Relaxed structures from a DFT study of gaseous InH3(NCMe); name: (acetonitrile)trihydridoindium

They can include metastable forms and fragments. An ion may have rearranged or come apart. Learned potentials proposed many of the starting structures.

The neutral form of InH3(NCMe) (2 C, 6 H, 1 In and 1 N atoms, singlet), relaxed in ωB97X-D3(BJ):
10
pbc="F F F"
In 0.323 1.656 -2.056
H -0.888 0.931 -3.055
H 1.984 1.263 -2.336
H -0.061 3.102 -1.189
C -0.286 -1.468 1.821
C -0.11 -0.556 0.697
N 0.028 0.158 -0.185
H -1.344 -1.711 1.93
H 0.28 -2.382 1.64
H 0.074 -0.993 2.734

The cation of InH3(NCMe) (2 C, 6 H, 1 In and 1 N atoms, charge +1, doublet), relaxed in ωB97X-D3(BJ):
10
pbc="F F F"
In 0.172 -2.433 0.787
H 1.36 -2.332 1.96
H -1.021 -3.174 -0.121
H 1.813 -2.645 -1.005
C -0.454 2.242 -0.387
C -0.258 0.843 -0.046
N -0.103 -0.259 0.223
H -0.742 2.317 -1.437
H 0.477 2.786 -0.217
H -1.243 2.656 0.243

The anion of InH3(NCMe) (2 C, 6 H, 1 In and 1 N atoms, charge -1, doublet), relaxed in ωB97X-D3(BJ):
10
pbc="F F F"
In -0.63 1.483 -1.93
H -1.639 2.266 -3.164
H -0.607 -0.295 -2.126
H -1.19 1.876 -0.276
C 0.552 -0.625 0.863
C 0.928 -1.419 2.029
N 1.226 -2.045 2.947
H 1.42 -0.101 0.463
H -0.204 0.118 1.12
H 0.145 -1.258 0.075

The neutral form of InH2(NCMe) (2 C, 5 H, 1 In and 1 N atoms, doublet), relaxed in ωB97X-D3(BJ):
9
pbc="F F F"
In -2.39 -1.78 0.504
H -3.508 -0.444 0.37
H -2.031 -2.787 -0.879
C 1.729 1.113 -0.035
C 0.527 0.294 0.071
N -0.416 -0.348 0.154
H 2.162 0.997 -1.029
H 2.454 0.796 0.715
H 1.472 2.16 0.129

The cation of InH2(NCMe) (2 C, 5 H, 1 In and 1 N atoms, charge +1, singlet), relaxed in ωB97X-D3(BJ):
9
pbc="F F F"
In 0.926 2.675 0.107
H 1.689 2.829 -1.37
H 0.383 3.155 1.612
C -0.661 -1.912 -0.075
C -0.187 -0.54 -0.023
N 0.187 0.541 0.018
H -1.572 -1.952 -0.677
H 0.108 -2.539 -0.529
H -0.873 -2.258 0.938

The anion of InH2(NCMe) (2 C, 5 H, 1 In and 1 N atoms, charge -1, singlet), relaxed in ωB97X-D3(BJ):
9
pbc="F F F"
In 2.276 0.85 2.3
H 0.559 1.515 1.856
H 2.169 -0.468 0.94
C -0.642 -0.067 -0.481
C -1.212 -0.825 -1.593
N -1.669 -1.417 -2.468
H -1.29 -0.129 0.392
H 0.346 -0.44 -0.194
H -0.537 0.983 -0.753
